Relaxed crystal structures

Ca2Rh3As (R-3m), relaxed in r2SCAN+rVV10:
{"group": "R-3m", "cell": {"a": 5.5, "c": 11.886}, "sites": [["As", "3a", 0, 0, 0], ["Rh", "9d", 0.5, 0, 0.5], ["Ca", "6c", 0, 0, 0.3728]]}

Tc3Ge3As4 (R-3m), relaxed in r2SCAN+rVV10:
{"group": "R-3m", "cell": {"a": 12.351, "c": 7.584}, "sites": [["Tc", "18h", 0.1134, -0.1134, 0.2327], ["As", "18g", 0.2511, 0, 0.5], ["As", "6c", 0, 0, 0.3251], ["Ge", "18h", -0.1052, 0.1052, 0.1012]]}

Tc3Ge3As4 (Im-3m), relaxed in r2SCAN+rVV10:
{"group": "Im-3m", "cell": {"a": 8.725}, "sites": [["Tc", "12e", 0.3381, 0, 0], ["Ge", "12d", 0.25, 0, 0.5], ["As", "16f", 0.1629, 0.1629, 0.1629]]}

LiRh4As2 (R-3m), relaxed in r2SCAN+rVV10:
{"group": "R-3m", "cell": {"a": 4.076, "c": 19.971}, "sites": [["Li", "3a", 0, 0, 0], ["Rh", "6c", 0, 0, 0.1258], ["As", "6c", 0, 0, 0.2489], ["Rh", "6c", 0, 0, 0.3759]]}

MgRh2As (Fm-3m), relaxed in r2SCAN+rVV10:
{"group": "Fm-3m", "cell": {"a": 6.102}, "sites": [["As", "4a", 0, 0, 0], ["Mg", "4b", 0.5, 0.5, 0.5], ["Rh", "8c", 0.25, 0.25, 0.25]]}

Na2Rh3As (R-3m), relaxed in r2SCAN+rVV10:
{"group": "R-3m", "cell": {"a": 5.372, "c": 11.729}, "sites": [["As", "3a", 0, 0, 0], ["Rh", "9d", 0.5, 0, 0.5], ["Na", "6c", 0, 0, 0.3787]]}

Ti3AsTe2 (R-3m), relaxed in r2SCAN+rVV10:
{"group": "R-3m", "cell": {"a": 3.821, "c": 28.841}, "sites": [["As", "3a", 0, 0, 0], ["Ti", "3b", 0, 0, 0.5], ["Ti", "6c", 0, 0, 0.3762], ["Te", "6c", 0, 0, 0.2269]]}

LiTi2AsTe2 (R-3m), relaxed in r2SCAN+rVV10:
{"group": "R-3m", "cell": {"a": 3.814, "c": 29.6}, "sites": [["As", "3a", 0, 0, 0], ["Li", "3b", 0, 0, 0.5], ["Ti", "6c", 0, 0, 0.3775], ["Te", "6c", 0, 0, 0.2297]]}

Ca3Rh5As (R-3m), relaxed in r2SCAN+rVV10:
{"group": "R-3m", "cell": {"a": 5.416, "c": 36.853}, "sites": [["Rh", "3a", 0, 0, 0], ["Rh", "9d", 0.5, 0, 0.5], ["Rh", "18h", 0.497, -0.497, 0.2756], ["As", "6c", 0, 0, 0.1122], ["Ca", "6c", 0, 0, 0.3185], ["Ca", "6c", 0, 0, 0.2354], ["Ca", "6c", 0, 0, 0.4599]]}

Ti3As2Te2 (R-3m), relaxed in r2SCAN+rVV10:
{"group": "R-3m", "cell": {"a": 3.714, "c": 37.707}, "sites": [["Ti", "3a", 0, 0, 0], ["As", "6c", 0, 0, 0.2949], ["Ti", "6c", 0, 0, 0.4083], ["Te", "6c", 0, 0, 0.122]]}

LiTi3As2Te2 (R-3m), relaxed in r2SCAN+rVV10:
{"group": "R-3m", "cell": {"a": 3.816, "c": 37.695}, "sites": [["Ti", "3a", 0, 0, 0], ["Li", "3b", 0, 0, 0.5], ["As", "6c", 0, 0, 0.2965], ["Ti", "6c", 0, 0, 0.4036], ["Te", "6c", 0, 0, 0.1172]]}

Ti3As2Te2 (R-3m), relaxed in rev-vdW-DF2:
{"group": "R-3m", "cell": {"a": 3.715, "c": 37.244}, "sites": [["Ti", "3a", 0, 0, 0], ["As", "6c", 0, 0, 0.2945], ["Ti", "6c", 0, 0, 0.409], ["Te", "6c", 0, 0, 0.1236]]}
